Relaxed point defects in Lu2O3 (Ia-3)

Each is one defect in a periodic cell, named by the atoms that it adds and removes. Nearby atoms may have rearranged, and its site needn't be the most stable one. Unless it was free, the lattice is the bulk crystal's, which may come from another functional.

One O vacancy (Lu32O47), loosely relaxed in r2SCAN:
79
Lattice="0 0 -10.3588 0 10.3588 0 10.3588 0 0" pbc="T T T"
Lu 2.589 8.111 -10.357
O 3.704 1.344 -9.354
O 6.65 3.834 -9.352
O 1.465 6.529 -9.352
O 8.895 9.014 -9.357
O 9.356 1.467 -9.016
O 1.008 3.707 -9.014
O 6.188 6.647 -9.016
O 4.169 8.894 -9.013
O 6.525 1.01 -8.896
O 3.833 4.17 -8.896
O 9.013 6.189 -8.89
O 1.343 9.357 -8.886
Lu 5.18 2.591 -8.117
Lu 0 7.767 -8.114
Lu 2.931 0.001 -7.765
Lu 2.249 5.184 -7.776
Lu 7.429 5.176 -7.768
Lu 8.107 10.357 -7.78
Lu 0.003 2.586 -7.417
Lu 5.179 7.769 -7.429
O 6.524 9.347 -6.651
O 1.348 1.011 -6.608
O 9.02 4.167 -6.643
O 3.833 6.192 -6.647
O 4.175 1.465 -6.529
O 6.191 3.708 -6.526
O 1.007 6.65 -6.523
O 9.352 8.894 -6.522
O 8.878 1.336 -6.205
O 1.484 3.84 -6.206
O 6.648 6.523 -6.193
O 3.71 9.013 -6.19
Lu 2.601 2.273 -5.185
Lu 7.774 2.926 -5.176
Lu 0.013 5.167 -5.17
Lu 5.185 5.182 -5.18
Lu 2.588 7.431 -5.18
Lu 7.766 8.106 -5.181
Lu 5.178 10.358 -5.182
Lu 10.339 10.354 -5.185
O 6.641 1.344 -4.172
O 3.726 3.84 -4.178
O 8.895 6.521 -4.175
O 1.463 9.042 -4.174
O 9.337 3.72 -3.823
O 4.169 6.651 -3.836
O 6.187 8.889 -3.837
O 3.818 1.009 -3.721
O 6.524 4.169 -3.71
O 1.348 6.2 -3.71
O 9.005 9.336 -3.716
Lu 5.176 2.589 -2.934
Lu 10.357 7.772 -2.931
Lu 7.432 0.004 -2.594
Lu 2.928 5.173 -2.594
Lu 8.111 5.182 -2.593
Lu 2.257 10.351 -2.589
Lu 0.012 2.586 -2.28
Lu 5.182 7.767 -2.249
O 9.015 1.015 -1.466
O 1.34 4.174 -1.464
O 6.523 6.19 -1.47
O 3.835 9.353 -1.471
O 6.187 1.471 -1.347
O 4.169 3.711 -1.348
O 9.348 6.648 -1.347
O 1.015 8.885 -1.343
O 1.468 1.346 -1.042
O 8.903 3.826 -1.021
O 3.709 6.525 -1.011
O 6.649 9.016 -1.012
Lu 0.001 0.001 -0.009
Lu 5.182 0.004 -0.002
Lu 7.775 2.246 -0.005
Lu 2.586 2.932 -0.007
Lu 0 5.175 -0.001
Lu 5.178 5.178 -0.004
Lu 7.769 7.428 -0.002

One O vacancy (Lu32O47, charge -2), loosely relaxed in r2SCAN:
79
Lattice="0 0 -10.3588 0 10.3588 0 10.3588 0 0" pbc="T T T"
Lu 10.336 5.169 -10.334
O 3.701 1.355 -9.351
O 6.648 3.84 -9.364
O 8.891 9.01 -9.357
O 1.45 6.542 -9.335
O 9.346 1.47 -9.011
O 0.999 3.707 -9.002
O 6.178 6.641 -9.023
O 4.16 8.904 -9.015
O 6.519 1.01 -8.906
O 3.837 4.178 -8.906
O 9.001 6.21 -8.87
O 1.336 9.366 -8.873
Lu 5.177 2.595 -8.108
Lu 0.002 7.768 -8.086
Lu 2.252 5.188 -7.78
Lu 7.452 5.159 -7.768
Lu 8.099 10.349 -7.781
Lu 2.915 0.034 -7.743
Lu 0.008 2.575 -7.417
Lu 5.176 7.772 -7.441
O 3.848 6.196 -6.656
O 6.514 9.342 -6.658
O 1.328 1.01 -6.57
O 9.047 4.155 -6.625
O 4.181 1.472 -6.53
O 6.225 3.705 -6.537
O 1.023 6.637 -6.504
O 9.313 8.872 -6.53
O 1.509 3.826 -6.276
O 8.856 1.323 -6.235
O 6.672 6.527 -6.229
O 3.704 9.016 -6.203
Lu 5.162 0.01 -5.194
Lu 7.8 2.913 -5.16
Lu 5.235 5.196 -5.187
Lu 2.591 7.44 -5.173
Lu 7.774 8.079 -5.177
Lu 10.312 10.355 -5.153
Lu 2.529 2.336 -5.076
Lu 0.109 5.076 -5.076
O 3.878 3.818 -4.29
O 6.634 1.334 -4.187
O 8.913 6.499 -4.17
O 1.459 9.052 -4.179
O 4.172 6.626 -3.853
O 9.274 3.74 -3.805
O 6.169 8.877 -3.848
O 3.824 0.97 -3.727
O 6.541 4.173 -3.7
O 1.369 6.271 -3.692
O 8.973 9.272 -3.712
Lu 5.176 2.576 -2.965
Lu 10.358 7.773 -2.924
Lu 2.862 5.014 -2.705
Lu 2.232 0.031 -2.586
Lu 7.452 0.011 -2.608
Lu 8.117 5.18 -2.582
Lu 0.116 2.634 -2.354
Lu 5.141 7.754 -2.261
O 6.513 6.203 -1.476
O 3.818 9.357 -1.467
O 8.996 0.995 -1.439
O 6.187 1.47 -1.359
O 4.188 3.702 -1.371
O 1.351 4.267 -1.341
O 9.339 6.661 -1.329
O 1.003 8.893 -1.336
O 1.451 1.357 -0.99
O 8.894 3.842 -1.005
O 3.681 6.512 -1.02
O 6.631 9.016 -1.016
Lu 5.168 0.015 -0.016
Lu 10.346 0.018 -0.019
Lu 7.791 2.249 -0.028
Lu 2.576 2.952 -0.022
Lu 5.156 5.183 -0.034
Lu 7.757 7.433 -0.002
Lu 2.578 8.106 -0.008

One O vacancy (Lu32O47, charge -1, atomic moments summing to 0.5 μB), relaxed in r2SCAN:
79
Lattice="0 0 -10.3588 0 10.3588 0 10.3588 0 0" pbc="T T T"
Lu 10.344 5.169 -10.35
O 3.703 1.348 -9.351
O 6.648 3.838 -9.356
O 8.895 9.01 -9.359
O 1.456 6.535 -9.346
O 9.357 1.468 -9.012
O 1.004 3.71 -9.006
O 6.181 6.643 -9.02
O 4.166 8.899 -9.014
O 6.523 1.011 -8.901
O 3.836 4.175 -8.902
O 9.005 6.2 -8.879
O 1.344 9.358 -8.879
Lu 5.18 2.593 -8.114
Lu -0.001 7.771 -8.1
Lu 2.922 0.016 -7.751
Lu 2.252 5.191 -7.782
Lu 7.438 5.168 -7.768
Lu 8.105 10.35 -7.784
Lu 0.007 2.58 -7.418
Lu 5.178 7.771 -7.435
O 3.84 6.196 -6.651
O 6.517 9.344 -6.657
O 1.339 1.016 -6.577
O 9.034 4.163 -6.637
O 4.183 1.466 -6.531
O 6.207 3.707 -6.53
O 1.015 6.646 -6.517
O 9.327 8.883 -6.526
O 8.863 1.333 -6.235
O 1.5 3.84 -6.242
O 6.658 6.524 -6.213
O 3.707 9.014 -6.196
Lu 5.172 0.002 -5.187
Lu 10.306 0.006 -5.154
Lu 2.589 2.315 -5.15
Lu 7.792 2.916 -5.165
Lu 5.212 5.191 -5.184
Lu 2.588 7.438 -5.179
Lu 7.77 8.091 -5.181
Lu 0.053 5.129 -5.133
O 6.632 1.34 -4.183
O 3.807 3.841 -4.223
O 8.904 6.507 -4.178
O 1.457 9.051 -4.174
O 9.305 3.746 -3.818
O 4.17 6.644 -3.844
O 6.178 8.884 -3.842
O 3.825 0.995 -3.72
O 6.535 4.173 -3.706
O 1.359 6.228 -3.706
O 8.981 9.278 -3.709
Lu 5.185 2.585 -2.948
Lu 10.358 7.768 -2.927
Lu 2.253 0.004 -2.586
Lu 7.452 0.013 -2.605
Lu 2.901 5.107 -2.634
Lu 8.115 5.183 -2.587
Lu 0.043 2.593 -2.326
Lu 5.168 7.764 -2.254
O 6.517 6.197 -1.472
O 3.831 9.35 -1.467
O 9.003 1.002 -1.433
O 6.19 1.472 -1.351
O 4.174 3.7 -1.355
O 1.342 4.219 -1.398
O 9.342 6.655 -1.337
O 1.012 8.884 -1.337
O 1.464 1.349 -1.027
O 8.892 3.835 -1.014
O 3.694 6.512 -1.021
O 6.644 9.017 -1.014
Lu 5.179 0.009 -0.008
Lu 10.357 0.009 -0.011
Lu 7.787 2.248 -0.011
Lu 2.575 2.942 -0.011
Lu 5.17 5.178 -0.018
Lu 7.762 7.429 -0.002
Lu 2.587 8.106 -0.002

One interstitial Cu atom (CuLu32O48), relaxed in r2SCAN with the lattice free:
81
Lattice="-10.3938 -0.0087 -0.0277 -0.0088 -10.3988 0.0384 0.0277 -0.0384 10.3913" pbc="T T T"
Lu -2.601 -8.193 0.037
Lu -10.355 -5.227 0.023
Lu -5.207 -5.222 0.026
Lu -2.599 -2.96 0.023
O -6.658 -9.088 1.006
O -3.732 -6.592 1.021
O -8.891 -3.873 0.99
O -1.45 -1.369 1.01
O -6.193 -1.499 1.316
O -1.002 -8.952 1.383
O -9.369 -6.703 1.353
O -4.177 -3.753 1.356
O -9.021 -1.045 1.43
O -3.841 -9.43 1.474
O -6.55 -6.261 1.491
O -1.33 -4.2 1.483
Lu -5.194 -7.843 2.249
Lu -10.372 -2.621 2.228
Lu -2.236 -10.404 2.613
Lu -8.146 -5.23 2.577
Lu -2.918 -5.243 2.579
Lu -7.437 -0.029 2.555
Lu -10.383 -7.834 2.94
Lu -5.183 -2.601 2.919
O -9.038 -9.416 3.725
O -1.334 -6.243 3.748
O -6.565 -4.172 3.663
O -3.834 -0.999 3.7
O -6.222 -8.94 3.844
O -4.183 -6.703 3.849
O -9.383 -3.771 3.825
O -0.972 -1.452 3.82
O -3.672 -3.828 4.07
O -1.457 -9.063 4.212
O -8.89 -6.589 4.176
O -6.665 -1.362 4.155
Lu -5.43 -5.33 5.092
Lu -10.377 -10.417 5.199
Lu -5.207 -10.392 5.206
Lu -7.804 -8.198 5.202
Lu -2.588 -7.477 5.222
Lu -10.356 -5.256 5.194
Lu -7.816 -2.948 5.168
Lu -2.589 -2.129 5.174
Cu -3.249 -4.492 5.889
O -3.717 -9.063 6.22
O -1.386 -3.848 6.164
O -8.925 -1.383 6.187
O -6.702 -6.62 6.253
O -6.304 -3.787 6.5
O -4.2 -1.401 6.519
O -9.36 -8.98 6.556
O -0.986 -6.708 6.603
O -1.336 -1.02 6.649
O -6.542 -9.409 6.678
O -3.818 -6.286 6.702
O -9.049 -4.222 6.667
Lu -5.186 -7.844 7.479
Lu 0.012 -2.624 7.452
Lu -2.944 -10.424 7.819
Lu -7.459 -5.235 7.811
Lu -8.085 -0.07 7.768
Lu -2.154 -5.298 7.98
Lu -5.07 -2.758 8.021
Lu -10.356 -7.88 8.153
O -9.019 -6.285 8.928
O -6.488 -1.105 8.859
O -1.324 -9.446 8.957
O -3.778 -4.311 9.029
O -9.335 -1.538 9.01
O -4.167 -8.983 9.06
O -6.198 -6.723 9.058
O -0.959 -3.795 9.062
O -6.601 -3.912 9.348
O -3.673 -1.439 9.333
O -8.888 -9.12 9.382
O -1.4 -6.644 9.485
Lu -7.729 -2.321 10.34
Lu -5.161 -0.097 10.335
Lu -7.755 -7.532 10.394
Lu -10.348 -0.076 10.355

One Lu vacancy (Lu31O48, net moment 1 μB), relaxed in r2SCAN:
79
Lattice="0 0 -10.3588 0 10.3588 0 10.3588 0 0" pbc="T T T"
Lu 5.2 5.182 -10.335
Lu 7.762 7.441 -10.344
Lu 5.139 10.335 -10.283
O 3.864 1.486 -9.586
O 6.631 3.828 -9.356
O 1.449 6.658 -9.294
O 9.012 9.015 -9.331
O 9.314 1.514 -9.056
O 4.201 8.742 -9.124
O 0.998 3.766 -9.046
O 6.219 6.641 -9.001
O 6.553 0.989 -8.874
O 3.814 4.213 -8.902
O 9.02 6.172 -8.866
O 1.08 9.924 -8.278
Lu 5.1 2.517 -8.126
Lu 10.287 7.676 -8.026
Lu 8.138 0 -7.769
Lu 2.248 5.179 -7.769
Lu 7.377 5.179 -7.769
Lu 10.287 2.682 -7.512
Lu 5.1 7.842 -7.412
O 1.08 0.435 -7.261
O 9.02 4.187 -6.672
O 6.553 9.37 -6.664
O 3.814 6.146 -6.636
O 6.219 3.718 -6.537
O 0.998 6.593 -6.492
O 9.314 8.845 -6.482
O 4.201 1.617 -6.414
O 9.012 1.344 -6.207
O 1.449 3.701 -6.244
O 6.631 6.531 -6.182
O 3.864 8.873 -5.952
Lu 5.139 0.024 -5.255
Lu 7.762 2.918 -5.194
Lu 0.006 5.16 -5.151
Lu 5.2 5.177 -5.203
Lu 2.628 7.409 -5.152
Lu 7.72 8.091 -5.17
Lu 2.714 2.314 -5.125
Lu 10.312 10.257 -5.104
O 6.689 1.35 -4.175
O 3.725 3.847 -4.157
O 8.912 6.521 -4.156
O 1.455 8.988 -4.112
O 1.025 1.446 -3.955
O 9.341 3.703 -3.852
O 4.195 6.608 -3.81
O 6.216 8.909 -3.823
O 3.854 1.037 -3.663
O 6.545 4.166 -3.723
O 1.336 6.168 -3.679
O 9.03 9.335 -3.684
Lu 5.224 2.58 -2.907
Lu 0.014 7.748 -2.886
Lu 2.284 0 -2.59
Lu 7.403 0 -2.59
Lu 2.958 5.179 -2.59
Lu 8.107 5.179 -2.59
Lu 0.014 2.61 -2.293
Lu 5.224 7.778 -2.272
O 9.03 1.024 -1.495
O 1.336 4.191 -1.501
O 6.545 6.193 -1.457
O 3.854 9.322 -1.517
O 6.216 1.45 -1.356
O 4.195 3.751 -1.369
O 9.341 6.656 -1.327
O 1.025 8.913 -1.224
O 1.455 1.371 -1.067
O 8.912 3.838 -1.023
O 3.725 6.512 -1.023
O 6.689 9.009 -1.005
Lu 10.312 0.102 -0.076
Lu 2.714 8.045 -0.054
Lu 7.72 2.268 -0.009
Lu 2.628 2.949 -0.027
Lu 0.006 5.199 -0.029
